Relaxed point defects in Ag4AlF7 (C2/m)

Each is one defect in a periodic cell, named by the atoms that it adds and removes. Nearby atoms may have rearranged, and its site needn't be the most stable one. Unless it was free, the lattice is the bulk crystal's, which may come from another functional.

Mg in place of one Al atom (Ag24Al5F42Mg, charge -1), relaxed in r2SCAN:
72
Lattice="7.1392 -5.6324 5.1361 7.1392 5.6324 5.1361 -2.6193 0 10.589" pbc="T T T"
F 1.393 0.003 1.402
F 2.861 -2.028 3.974
F -0.071 0.002 4.021
Ag 3.928 -0.007 3.983
F 2.861 2.013 3.968
Mg 7.139 -5.628 5.137
F 7.139 -3.643 5.138
Al 7.138 -1.837 5.137
F 7.136 0.004 5.135
Al 7.138 1.844 5.136
F 7.14 3.651 5.137
Ag 1.692 -1.88 6.224
Ag 1.692 1.867 6.222
F 3.041 -0.007 6.33
F 5.863 -1.814 6.385
F 8.408 -1.815 6.422
F 5.864 1.821 6.385
F 8.409 1.824 6.42
F -0.007 0.003 6.53
Ag 5.132 -3.736 7.545
Ag 5.134 3.743 7.546
Ag 4.968 0.004 7.581
Ag 7.987 -3.74 7.965
Ag 7.899 0.006 7.998
Ag 7.992 3.748 7.964
F 1.556 -1.91 9.034
F 1.553 1.916 9.044
F 4.615 -1.886 9.112
F 4.615 1.893 9.113
F 7.145 -1.89 9.239
F 9.878 -0.006 9.208
F 7.144 1.898 9.24
F -1.19 0.004 9.295
Ag 2.736 0.004 9.409
Ag 11.322 -1.812 9.55
Ag 11.322 1.801 9.557
Al 5.83 -5.631 10.432
F 5.83 -3.756 10.43
Al 5.831 -1.881 10.431
F 5.831 0.002 10.431
Al 5.83 1.885 10.432
F 5.829 3.76 10.434
Ag 0.335 -1.805 11.301
Ag 0.337 1.807 11.313
Ag 8.925 -0.008 11.456
F 4.516 -1.89 11.623
F 12.851 0.004 11.57
F 4.515 1.894 11.624
F 7.047 -1.887 11.75
F 1.78 -0.002 11.653
F 10.109 -1.922 11.817
F 7.046 1.892 11.751
F 10.104 1.903 11.825
Ag 3.67 -3.74 12.898
Ag 3.757 0.003 12.865
Ag 3.67 3.748 12.894
Ag 6.527 -3.736 13.319
Ag 6.691 0.003 13.281
Ag 6.526 3.744 13.32
F 11.666 0.001 14.334
F 3.248 -1.82 14.442
F 3.249 1.827 14.441
F 5.792 -1.812 14.476
F 8.619 0.004 14.532
F 5.793 1.82 14.476
Ag 9.966 -1.87 14.639
Ag 9.968 1.877 14.638
F 11.732 0.005 16.843
F 8.796 -2.018 16.891
Ag 7.733 0.004 16.883
F 8.799 2.024 16.888
F 10.267 0.002 19.461
